Relaxed structures from a DFT study of a Si vacancy near the interface of SiO2 on Si(001) (model 3)

They can include metastable forms and reference structures, such as a clean host or a free molecule. Learned potentials proposed many of the starting structures, and made any amorphous part.

A periodic cell (H6O69Si132, charge -4), relaxed in r2SCAN:
207
Lattice="10.8886 0 0 0 10.8886 0 0.5359 0.1607 30.0152" pbc="T T T"
O 2.859 8.217 0.158
O 8.334 2.735 0.275
Si 4.462 4.129 0.706
Si 1.702 7.16 0.712
Si 3.963 9.347 0.688
Si 1.356 1.349 0.817
Si 7.335 1.568 0.909
Si 9.453 3.786 0.912
Si 7.543 7.457 0.854
Si 9.244 9.175 0.913
Si 2.852 5.424 1.894
Si 2.866 0.036 2.048
Si 8.378 5.566 2.038
Si 5.631 8.257 2.002
Si 5.712 2.772 2.13
Si 0.209 8.321 2.142
Si 8.463 0.038 2.303
Si 10.918 2.61 2.266
Si 4.262 6.776 3.294
Si 4.219 1.427 3.397
Si 1.538 4.062 3.362
Si 7.006 4.202 3.444
Si 9.768 6.848 3.452
Si 6.907 9.607 3.482
Si 1.488 9.768 3.61
Si 9.848 1.286 3.842
Si 2.876 8.163 4.632
Si 5.53 0.05 4.799
Si 2.668 2.552 4.786
Si 8.306 2.763 4.781
Si 0.182 5.415 4.762
Si 5.545 5.46 4.766
Si 8.381 8.264 4.789
Si 0.781 0.628 5.481
Si 4.12 4.017 6.009
Si 9.834 9.717 6.048
Si 6.918 1.406 6.129
Si 9.68 4.069 6.142
Si 1.53 6.822 6.071
Si 6.959 6.848 6.08
Si 4.173 9.494 6.084
Si 2.621 10.843 7.198
Si 11.012 2.501 7.254
Si 5.491 2.728 7.425
Si 2.831 5.398 7.419
Si 8.274 5.435 7.426
Si 5.553 8.158 7.436
Si 10.977 8.154 7.396
Si 8.293 10.873 7.431
Si 4.049 1.302 8.631
Si 1.413 3.962 8.671
Si 9.613 1.377 8.793
Si 6.893 4.071 8.781
Si 4.179 6.785 8.794
Si 9.646 6.778 8.767
Si 1.454 9.499 8.752
Si 6.883 9.55 8.783
Si 2.808 2.683 10.075
Si 5.556 5.433 10.145
Si 11 5.352 10.071
Si 8.257 8.143 10.087
Si 2.792 8.162 10.136
Si 5.438 10.93 10.061
Si 10.97 10.853 10.113
Si 8.237 2.707 10.163
Si 1.47 1.325 11.459
Si 6.796 1.372 11.487
Si 4.187 4.04 11.464
Si 9.635 4.067 11.5
Si 1.459 6.72 11.458
Si 6.93 6.799 11.498
Si 9.591 9.48 11.458
Si 4.143 9.57 11.473
Si 8.165 10.823 12.742
Si 11.018 2.682 12.798
Si 2.871 5.409 12.822
Si 10.921 8.059 12.767
Si 5.539 8.208 12.757
Si 5.499 2.746 12.928
Si 8.287 5.434 12.869
Si 2.804 10.901 12.892
Si 9.557 1.285 14.008
Si 4.233 6.872 14.139
Si 1.384 9.413 14.075
Si 1.533 4.021 14.169
Si 6.839 9.512 14.206
Si 4.141 1.396 14.335
Si 6.923 4.131 14.281
Si 9.622 6.776 14.279
Si 10.825 10.72 15.318
Si 8.331 2.651 15.452
Si 11.071 5.371 15.516
Si 2.777 8.154 15.453
Si 5.725 5.744 15.581
Si 8.214 8.174 15.58
Si 5.534 10.894 15.624
Si 3.008 2.962 15.699
O 0.995 0.822 16.108
Si 10.056 3.637 16.7
Si 4.183 4.621 16.802
Si 1.758 6.54 16.817
Si 3.969 9.6 16.841
Si 9.345 9.74 16.834
Si 7.226 1.141 16.863
Si 0.768 2.009 17.176
O 2.288 2.591 17.202
Si 6.868 7.112 17.204
O 2.981 5.597 17.394
O 8.3 10.894 17.408
H 3.067 10.511 17.606
O 4.974 4.009 18.111
H 9.662 4.01 18.076
O 1.038 7.189 18.147
O 6.726 1.99 18.191
O 9.947 8.993 18.194
Si 5.351 8.512 18.337
O 11.175 1.288 18.56
Si 6.274 3.401 18.831
O 7.518 4.451 18.916
O 9.527 6.43 18.936
Si 10.584 7.669 18.88
Si 7.941 6.027 19.085
O 5.966 9.79 19.229
O 4.76 7.505 19.532
Si 10.9 1.24 20.129
O 5.811 3.117 20.352
O 11.026 8.108 20.39
O 9.312 1.168 20.514
O 7.706 6.321 20.706
Si 5.645 10.377 20.698
O 0.678 10.757 20.709
O 4.662 0.77 20.761
O 0.647 2.567 20.779
O 3.245 2.922 21.067
Si 4.568 7.654 21.129
Si 4.725 2.321 21.223
Si 10.922 9.407 21.336
O 7.028 10.866 21.365
O 1.598 4.937 21.459
O 3.046 7.24 21.504
O 4.913 9.19 21.544
Si 8.587 0.223 21.621
Si 1.781 3.317 21.633
O 9.345 9.681 21.622
O 5.526 6.686 21.999
Si 7.026 6.111 22.16
Si 2.343 6.06 22.354
O 6.991 4.55 22.63
O 0.793 9.143 22.734
O 5.25 2.494 22.752
O 8.754 0.912 23.066
O 1.549 2.827 23.155
O 3.484 5.247 23.162
O 1.345 6.694 23.449
O 7.749 6.942 23.361
Si 6.226 3.483 23.592
H 1.98 3.273 23.892
Si 0.681 8.083 23.945
O 10.032 7.787 24.261
O 7.249 2.559 24.432
Si 8.144 1.211 24.527
O 5.351 4.321 24.664
Si 3.958 5.129 24.696
Si 8.606 7.22 24.713
O 7.242 10.82 24.991
O 1.405 8.665 25.242
O 4.15 6.595 25.331
O 2.77 4.268 25.39
O 9.405 1.49 25.495
O 8.789 5.828 25.528
O 7.96 8.361 25.673
O 5.465 8.876 25.814
H 2.871 10.593 25.927
Si 6.928 9.575 26.005
O 0.826 2.727 26.251
Si 4.583 7.67 26.478
Si 2.151 9.433 26.466
Si 10.206 2.256 26.682
Si 2.114 3.593 26.72
O 9.38 3.624 26.985
Si 9.043 5.216 27.022
O 3.237 8.36 27.057
O 3.243 2.625 27.341
O 5.403 4.164 27.436
O 1.056 9.936 27.532
O 7.026 10.192 27.494
O 5.439 6.837 27.57
O 1.734 4.789 27.72
O 10.296 6.026 27.672
O 5.516 1.462 27.798
O 7.677 5.432 27.842
O 10.352 1.175 27.869
Si 4.688 2.829 28.061
Si 6.095 5.461 28.161
Si 6.242 0.227 28.601
Si 11.087 10.803 28.626
Si 0.633 5.547 28.657
O 10.016 9.826 29.325
O 5.135 10.183 29.313
O 1.378 6.77 29.386
H 7.825 7.406 29.416
O 7.298 0.869 29.622
O 4.51 3.139 29.62
O 10.891 4.454 29.637
O 5.842 5.363 29.747
O 1.172 0.47 29.756
H 2.435 2.556 29.95

A periodic cell (H6O69Si132, charge -2), relaxed in r2SCAN:
207
Lattice="10.8886 0 0 0 10.8886 0 0.5359 0.1607 30.0152" pbc="T T T"
H 1.852 2.271 0.064
O 2.801 8.111 0.166
O 8.299 2.642 0.277
Si 4.374 4.043 0.685
Si 1.652 7.028 0.672
Si 3.867 9.259 0.717
Si 7.227 1.505 0.827
Si 7.472 7.327 0.793
Si 9.159 9.057 0.82
Si 1.27 1.205 0.887
Si 9.437 3.635 0.959
Si 2.793 5.324 1.908
Si 5.572 8.154 1.947
Si 8.337 5.452 1.992
Si 0.115 8.149 2.023
Si 5.637 2.703 2.107
Si 2.705 10.774 2.171
Si 8.278 10.801 2.154
Si 10.845 2.386 2.404
Si 4.231 6.707 3.27
Si 4.168 1.323 3.387
Si 1.45 3.978 3.375
Si 6.977 4.117 3.411
Si 9.694 6.758 3.393
Si 6.824 9.5 3.425
Si 1.237 9.495 3.617
Si 9.56 0.982 3.815
Si 2.865 8.114 4.618
Si 0.167 5.413 4.743
Si 5.608 5.481 4.74
Si 8.457 8.326 4.702
Si 2.782 2.636 4.782
Si 8.276 2.7 4.781
Si 5.546 10.91 4.782
Si 10.246 10.113 5.441
Si 1.309 1.186 6.027
Si 7.03 6.918 6.016
Si 6.904 1.4 6.147
Si 4.203 4.091 6.05
Si 9.688 4.06 6.1
Si 1.549 6.811 6.054
Si 4.166 9.512 6.058
Si 0.203 8.402 7.161
Si 8.487 10.922 7.236
Si 2.842 0.053 7.402
Si 0.189 2.712 7.439
Si 5.568 2.796 7.448
Si 2.896 5.477 7.433
Si 8.341 5.508 7.382
Si 5.622 8.227 7.396
Si 9.736 6.971 8.603
Si 1.512 9.561 8.747
Si 7.034 9.641 8.666
Si 4.214 1.412 8.753
Si 9.653 1.4 8.777
Si 1.522 4.119 8.77
Si 6.98 4.153 8.771
Si 4.266 6.862 8.779
Si 11.051 5.553 10.032
Si 8.331 8.221 10.023
Si 5.623 0.086 10.063
Si 2.886 2.767 10.137
Si 8.322 2.784 10.149
Si 5.626 5.497 10.139
Si 2.878 8.23 10.125
Si 11.037 10.918 10.114
Si 9.71 4.187 11.45
Si 9.651 9.54 11.437
Si 4.247 9.644 11.446
Si 1.53 1.392 11.471
Si 6.907 1.444 11.5
Si 4.268 4.127 11.497
Si 1.527 6.825 11.464
Si 7.006 6.878 11.459
Si 11.077 2.782 12.785
Si 2.927 5.494 12.844
Si 10.983 8.138 12.784
Si 5.613 8.271 12.757
Si 8.245 10.886 12.767
Si 2.888 0.079 12.887
Si 5.581 2.808 12.947
Si 8.351 5.512 12.859
Si 9.627 1.377 14.013
Si 1.459 9.488 14.078
Si 1.584 4.094 14.183
Si 4.305 6.942 14.152
Si 6.91 9.566 14.216
Si 6.995 4.206 14.284
Si 9.684 6.839 14.287
Si 4.218 1.446 14.35
Si 10.901 10.799 15.333
Si 8.389 2.719 15.485
Si 11.119 5.428 15.544
Si 2.831 8.216 15.479
Si 5.778 5.789 15.605
Si 8.268 8.22 15.616
Si 5.599 10.933 15.648
Si 3.05 3.004 15.73
O 1.067 0.896 16.12
Si 10.116 3.692 16.741
Si 4.231 4.662 16.823
Si 1.806 6.595 16.843
Si 7.285 1.189 16.885
Si 4.023 9.651 16.869
Si 9.413 9.791 16.853
Si 0.817 2.05 17.224
O 2.333 2.648 17.233
Si 6.919 7.149 17.236
O 3.035 5.65 17.395
O 8.372 10.951 17.409
H 3.123 10.58 17.612
O 5.027 4.047 18.115
H 9.715 4.077 18.109
O 6.769 2.027 18.199
O 1.079 7.224 18.166
O 10.014 9.035 18.194
Si 5.382 8.538 18.37
O 11.177 1.282 18.557
Si 6.314 3.431 18.857
O 7.561 4.478 18.921
Si 10.626 7.708 18.908
O 9.555 6.48 18.951
Si 7.981 6.05 19.133
O 5.997 9.817 19.237
O 4.789 7.521 19.541
Si 10.895 1.266 20.139
O 5.83 3.132 20.36
O 11.065 8.146 20.408
O 9.31 1.204 20.533
O 4.647 0.793 20.724
O 0.644 2.622 20.713
O 7.732 6.317 20.743
Si 5.641 10.409 20.704
O 0.676 10.795 20.737
O 3.243 2.965 20.997
Si 4.582 7.67 21.146
Si 4.707 2.343 21.201
O 1.592 4.971 21.425
Si 10.916 9.442 21.358
O 7.014 10.918 21.366
O 3.062 7.253 21.508
O 4.916 9.214 21.54
Si 8.577 0.24 21.625
Si 1.782 3.352 21.584
O 9.325 9.693 21.578
O 5.544 6.705 22.012
Si 7.03 6.1 22.196
Si 2.333 6.077 22.346
O 6.966 4.535 22.644
O 5.197 2.503 22.739
O 0.744 9.175 22.771
O 8.734 0.871 23.095
O 1.546 2.818 23.086
O 3.452 5.234 23.157
O 1.325 6.714 23.427
O 7.758 6.904 23.405
Si 6.185 3.465 23.595
H 1.977 3.231 23.842
Si 0.66 8.087 23.962
O 10.024 7.774 24.32
O 7.189 2.511 24.424
Si 8.059 1.147 24.533
O 5.314 4.304 24.67
Si 3.893 5.065 24.697
Si 8.6 7.195 24.765
O 7.138 10.761 24.977
O 1.411 8.659 25.249
O 2.721 4.145 25.348
O 4.015 6.513 25.379
O 9.282 1.383 25.553
O 8.794 5.811 25.596
O 7.923 8.332 25.709
O 5.403 8.764 25.744
Si 6.835 9.509 25.982
H 2.867 10.593 25.954
O 0.728 2.616 26.157
Si 4.508 7.608 26.472
Si 2.143 9.427 26.474
Si 10.129 2.175 26.676
Si 1.995 3.492 26.65
O 9.332 3.552 27.001
Si 8.953 5.131 27.069
O 3.212 8.353 27.089
O 3.075 2.539 27.372
O 5.212 4.11 27.43
O 1.043 9.917 27.544
O 6.841 10.108 27.488
O 1.557 4.692 27.619
O 5.365 6.785 27.576
O 5.351 1.397 27.754
O 7.537 5.283 27.813
O 10.32 1.139 27.901
O 10.13 5.907 27.88
Si 4.53 2.758 28.048
Si 5.966 5.38 28.138
Si 6.087 0.185 28.568
Si 11.031 10.741 28.62
Si 0.561 5.391 28.693
O 9.942 9.729 29.254
O 1.38 6.606 29.355
H 7.726 7.261 29.367
O 4.996 10.208 29.392
O 7.181 0.875 29.52
O 4.403 3.047 29.624
O 5.732 5.284 29.734
O 1.056 0.362 29.829
O 10.983 4.274 29.756

A periodic cell (H6O69Si132, charge -1, net moment 1 μB), relaxed in r2SCAN:
207
Lattice="10.8886 0 0 0 10.8886 0 0.5359 0.1607 30.0152" pbc="T T T"
H 1.636 2.469 0.084
O 2.826 8.148 0.132
O 8.369 2.608 0.341
Si 1.708 7.025 0.622
Si 3.948 9.276 0.596
Si 4.428 4.029 0.665
Si 7.483 7.325 0.75
Si 9.14 9.076 0.789
Si 1.205 1.32 0.898
Si 7.381 1.417 0.944
Si 9.461 3.613 1.064
Si 2.853 0.021 1.934
Si 2.845 5.352 1.876
Si 0.117 8.155 1.929
Si 5.598 8.194 1.913
Si 8.331 5.48 1.997
Si 5.716 2.694 2.078
Si 8.592 10.797 2.341
Si 10.782 2.326 2.638
Si 4.181 6.813 3.234
Si 4.207 1.383 3.334
Si 1.442 4.041 3.304
Si 1.381 9.634 3.261
Si 6.867 9.585 3.346
Si 6.93 4.198 3.391
Si 9.706 6.802 3.374
Si 10.731 0.304 4.223
Si 2.797 8.24 4.595
Si 5.552 0.051 4.72
Si 2.836 2.76 4.687
Si 8.335 2.825 4.665
Si 0.174 5.46 4.713
Si 5.51 5.536 4.704
Si 8.256 8.196 4.658
Si 1.352 1.365 5.888
Si 9.622 9.701 5.862
Si 6.947 1.455 6.004
Si 4.186 4.138 6.042
Si 1.501 6.881 6.02
Si 4.153 9.569 6.015
Si 9.663 4.133 6.06
Si 6.912 6.864 6.053
Si 2.752 0.06 7.312
Si 10.983 8.302 7.275
Si 8.281 0.066 7.354
Si 11.018 2.742 7.375
Si 5.571 2.793 7.378
Si 2.836 5.513 7.403
Si 8.281 5.495 7.392
Si 5.531 8.233 7.391
Si 4.152 1.424 8.672
Si 1.471 4.125 8.734
Si 9.652 6.904 8.681
Si 1.446 9.584 8.718
Si 6.896 9.615 8.727
Si 9.634 1.409 8.756
Si 6.93 4.136 8.762
Si 4.199 6.864 8.778
Si 8.263 8.219 10.05
Si 5.505 0.1 10.064
Si 2.849 2.778 10.093
Si 8.273 2.771 10.134
Si 5.575 5.495 10.123
Si 10.995 5.505 10.057
Si 2.807 8.238 10.106
Si 10.992 10.926 10.111
Si 1.496 1.403 11.45
Si 9.599 9.547 11.436
Si 6.844 1.438 11.479
Si 4.22 4.127 11.48
Si 9.656 4.154 11.466
Si 1.472 6.821 11.451
Si 6.945 6.867 11.467
Si 4.166 9.638 11.452
Si 11.036 2.764 12.79
Si 2.882 5.496 12.83
Si 10.932 8.134 12.775
Si 5.556 8.27 12.753
Si 8.184 10.887 12.757
Si 2.827 0.082 12.887
Si 5.536 2.81 12.933
Si 8.299 5.501 12.86
Si 9.576 1.363 14.01
Si 4.261 6.934 14.149
Si 1.407 9.482 14.074
Si 1.542 4.096 14.17
Si 6.861 9.562 14.211
Si 4.178 1.443 14.337
Si 6.947 4.2 14.286
Si 9.638 6.833 14.28
Si 10.854 10.792 15.337
Si 8.35 2.713 15.482
Si 11.078 5.424 15.536
Si 2.789 8.213 15.468
Si 5.744 5.794 15.604
Si 8.23 8.222 15.607
Si 5.552 10.93 15.645
Si 3.021 3.012 15.709
O 1.028 0.907 16.087
Si 10.081 3.685 16.735
Si 4.198 4.664 16.82
Si 1.767 6.595 16.833
Si 7.241 1.187 16.885
Si 3.98 9.642 16.866
Si 9.375 9.789 16.861
Si 0.794 2.05 17.209
O 2.308 2.65 17.204
Si 6.893 7.149 17.234
O 2.995 5.649 17.38
O 8.327 10.947 17.401
H 3.073 10.572 17.598
O 4.991 4.047 18.107
H 9.678 4.075 18.1
O 1.046 7.236 18.148
O 6.727 2.029 18.192
O 9.97 9.031 18.197
Si 5.351 8.534 18.367
O 11.188 1.282 18.548
Si 6.278 3.434 18.857
O 7.527 4.479 18.904
O 9.536 6.474 18.938
Si 10.599 7.71 18.911
Si 7.963 6.044 19.132
O 5.961 9.822 19.215
O 4.779 7.51 19.538
Si 10.904 1.26 20.132
O 5.801 3.142 20.36
O 11.055 8.145 20.403
O 9.314 1.183 20.491
O 4.65 0.791 20.734
O 0.642 2.615 20.722
O 7.73 6.306 20.741
Si 5.636 10.402 20.698
O 0.689 10.79 20.724
O 3.233 2.951 21.041
Si 4.583 7.659 21.148
Si 4.704 2.337 21.222
O 7.027 10.888 21.334
Si 10.934 9.442 21.362
O 1.587 4.965 21.464
O 3.068 7.234 21.512
O 4.917 9.204 21.531
Si 8.584 0.237 21.601
Si 1.768 3.344 21.612
O 9.347 9.697 21.601
O 5.551 6.699 22.012
Si 7.034 6.088 22.2
Si 2.348 6.068 22.374
O 6.97 4.523 22.643
O 5.221 2.484 22.752
O 0.79 9.173 22.761
O 8.733 0.918 23.046
O 1.514 2.812 23.114
O 3.468 5.223 23.181
O 7.766 6.882 23.412
O 1.373 6.727 23.471
Si 6.203 3.455 23.606
H 1.944 3.233 23.866
Si 0.685 8.103 23.968
O 10.039 7.782 24.268
O 7.214 2.515 24.443
Si 8.097 1.157 24.505
O 5.333 4.29 24.685
Si 3.93 5.081 24.718
Si 8.636 7.188 24.75
O 7.197 10.755 24.942
O 1.38 8.691 25.282
O 2.751 4.203 25.415
O 4.107 6.543 25.364
O 9.349 1.378 25.497
O 8.871 5.819 25.597
O 7.968 8.32 25.703
O 5.461 8.815 25.822
Si 6.919 9.528 25.982
H 2.893 10.589 25.961
O 0.801 2.584 26.146
Si 4.562 7.627 26.486
Si 2.168 9.431 26.492
Si 10.184 2.164 26.629
Si 2.068 3.441 26.676
O 9.379 3.534 26.961
Si 9.01 5.112 27.056
O 3.235 8.338 27.08
O 3.189 2.467 27.319
O 5.261 4.113 27.44
O 7.033 10.172 27.468
O 5.404 6.788 27.595
O 1.118 9.935 27.614
O 1.607 4.54 27.75
O 5.537 1.447 27.848
O 7.592 5.28 27.798
O 10.342 1.138 27.866
O 10.194 5.837 27.904
Si 4.605 2.751 28.056
Si 6.023 5.382 28.131
Si 6.255 0.177 28.583
Si 11.046 10.769 28.625
Si 0.605 5.329 28.746
O 9.939 9.761 29.238
O 1.436 6.583 29.328
H 7.72 7.256 29.331
O 5.118 10.124 29.254
O 4.366 3.066 29.622
O 7.3 0.746 29.672
O 5.798 5.266 29.732
O 1 0.443 29.87
O 11.016 4.303 29.899

A periodic cell (H6O69Si132, charge +1, net moment 1 μB), relaxed in r2SCAN:
207
Lattice="10.8886 0 0 0 10.8886 0 0.5359 0.1607 30.0152" pbc="T T T"
O 2.794 8.133 0.157
O 8.331 2.662 0.27
H 1.456 2.603 0.457
Si 4.296 4.031 0.625
Si 1.645 7.032 0.618
Si 3.901 9.285 0.576
Si 7.467 7.342 0.694
Si 9.154 9.079 0.699
Si 7.246 1.524 0.777
Si 1.067 1.301 1.032
Si 9.426 3.642 1.002
Si 2.728 5.309 1.879
Si 5.574 8.176 1.897
Si 2.814 0.022 1.976
Si 5.65 2.744 2.028
Si 8.326 5.519 1.981
Si 0.091 8.188 1.953
Si 8.35 10.797 2.078
Si 10.495 2.234 2.822
Si 4.187 6.731 3.202
Si 4.223 1.379 3.323
Si 6.961 4.177 3.334
Si 1.45 9.566 3.31
Si 1.357 3.965 3.361
Si 9.72 6.798 3.378
Si 6.855 9.548 3.357
Si 8.482 2.822 4.548
Si 0.14 0.187 4.561
Si 2.879 8.17 4.619
Si 5.581 0.053 4.714
Si 2.881 2.764 4.69
Si 0.192 5.47 4.742
Si 5.568 5.511 4.696
Si 8.297 8.203 4.663
Si 7.064 1.428 5.933
Si 9.662 9.659 5.939
Si 1.508 1.411 6.035
Si 4.243 4.133 6.041
Si 1.558 6.854 6.042
Si 6.95 6.858 6.047
Si 4.211 9.548 6.019
Si 9.708 4.125 6.067
Si 5.667 2.781 7.335
Si 0.162 8.261 7.32
Si 8.326 0.063 7.384
Si 0.162 2.753 7.43
Si 2.892 5.49 7.426
Si 8.303 5.479 7.398
Si 5.578 8.216 7.408
Si 2.856 10.902 7.386
Si 4.26 1.415 8.677
Si 9.699 6.867 8.696
Si 6.944 9.595 8.744
Si 9.678 1.397 8.789
Si 1.532 4.118 8.769
Si 6.97 4.12 8.772
Si 4.245 6.853 8.795
Si 1.496 9.563 8.757
Si 5.57 0.08 10.094
Si 2.923 2.759 10.101
Si 5.618 5.481 10.141
Si 11.047 5.49 10.089
Si 2.858 8.217 10.141
Si 8.312 8.196 10.062
Si 11.041 10.913 10.139
Si 8.314 2.764 10.158
Si 1.558 1.39 11.461
Si 6.893 1.429 11.505
Si 4.267 4.116 11.5
Si 9.7 4.143 11.489
Si 1.517 6.808 11.482
Si 6.99 6.851 11.483
Si 9.645 9.528 11.451
Si 4.215 9.627 11.474
Si 11.09 2.752 12.801
Si 10.973 8.121 12.799
Si 5.601 8.255 12.772
Si 8.23 10.87 12.771
Si 2.874 0.07 12.908
Si 2.926 5.48 12.854
Si 8.343 5.49 12.881
Si 5.582 2.801 12.955
Si 9.622 1.35 14.015
Si 1.451 9.47 14.09
Si 1.583 4.085 14.193
Si 4.302 6.922 14.167
Si 6.905 9.551 14.227
Si 6.989 4.192 14.307
Si 9.678 6.824 14.303
Si 4.221 1.436 14.355
Si 10.897 10.784 15.348
Si 8.398 2.702 15.49
Si 2.827 8.201 15.484
Si 11.117 5.414 15.556
Si 5.784 5.788 15.623
Si 8.269 8.214 15.626
Si 3.06 3 15.734
Si 5.595 10.922 15.654
O 1.069 0.919 16.068
Si 10.12 3.675 16.753
Si 4.234 4.657 16.84
Si 7.282 1.18 16.896
Si 1.8 6.589 16.861
Si 4.012 9.645 16.866
Si 9.418 9.783 16.878
Si 0.829 2.034 17.222
O 2.346 2.634 17.221
Si 6.925 7.147 17.252
O 3.031 5.642 17.39
O 8.366 10.939 17.404
H 3.097 10.583 17.575
O 5.033 4.043 18.116
H 9.699 4.07 18.109
O 6.767 2.03 18.191
O 1.075 7.225 18.171
O 10.009 9.022 18.205
Si 5.375 8.542 18.375
O 11.203 1.235 18.53
Si 6.317 3.428 18.872
O 7.564 4.475 18.915
Si 10.629 7.704 18.937
O 9.561 6.472 18.957
Si 7.991 6.039 19.151
O 5.973 9.837 19.213
O 4.787 7.518 19.529
Si 10.908 1.258 20.119
O 5.83 3.129 20.366
O 11.069 8.153 20.426
O 9.314 1.19 20.469
O 4.634 0.802 20.718
O 0.643 2.634 20.658
O 7.729 6.315 20.748
Si 5.63 10.42 20.694
O 0.689 10.801 20.744
O 3.234 2.989 20.977
Si 4.574 7.674 21.138
Si 4.689 2.35 21.201
O 7.017 10.916 21.331
O 1.565 4.984 21.434
Si 10.925 9.455 21.377
O 3.055 7.251 21.489
O 4.91 9.218 21.52
Si 8.578 0.254 21.583
Si 1.765 3.362 21.556
O 9.334 9.71 21.591
O 5.535 6.713 22.004
Si 7.013 6.096 22.197
Si 2.333 6.083 22.343
O 6.94 4.534 22.639
O 5.167 2.508 22.743
O 0.753 9.188 22.792
O 8.729 0.944 23.029
O 1.521 2.802 23.051
O 3.453 5.223 23.142
O 7.735 6.888 23.419
O 1.382 6.741 23.466
Si 6.16 3.47 23.591
H 1.955 3.217 23.801
Si 0.664 8.094 23.973
O 10.03 7.726 24.284
O 7.168 2.523 24.427
Si 8.047 1.166 24.466
O 5.3 4.304 24.686
Si 3.89 5.083 24.68
Si 8.604 7.19 24.75
O 7.141 10.757 24.877
O 1.325 8.686 25.312
O 2.708 4.201 25.373
O 4.029 6.541 25.35
O 9.261 1.368 25.514
O 8.786 5.831 25.636
O 7.956 8.349 25.69
O 5.431 8.787 25.738
H 2.901 10.595 25.839
Si 6.87 9.53 25.906
O 0.695 2.643 26.084
Si 4.521 7.632 26.435
Si 2.177 9.47 26.438
Si 10.105 2.188 26.602
Si 1.962 3.49 26.614
O 9.298 3.541 26.989
Si 8.909 5.111 27.077
O 3.234 8.389 27.065
O 3.018 2.498 27.339
O 5.126 4.114 27.443
O 6.925 10.185 27.401
O 5.351 6.8 27.566
O 1.205 10.05 27.605
O 1.507 4.623 27.669
O 5.347 1.432 27.775
O 7.489 5.238 27.831
O 10.323 1.181 27.857
Si 4.453 2.753 28.029
O 10.063 5.844 27.979
Si 5.914 5.38 28.106
Si 6.138 0.202 28.479
Si 11.073 10.83 28.577
Si 0.535 5.36 28.716
O 10.013 9.753 29.177
O 1.356 6.611 29.335
H 7.704 7.234 29.285
O 5.073 10.14 29.259
O 7.202 0.864 29.509
O 4.248 3.031 29.62
O 5.654 5.285 29.716
O 0.962 0.537 29.873
O 11.035 4.302 29.898
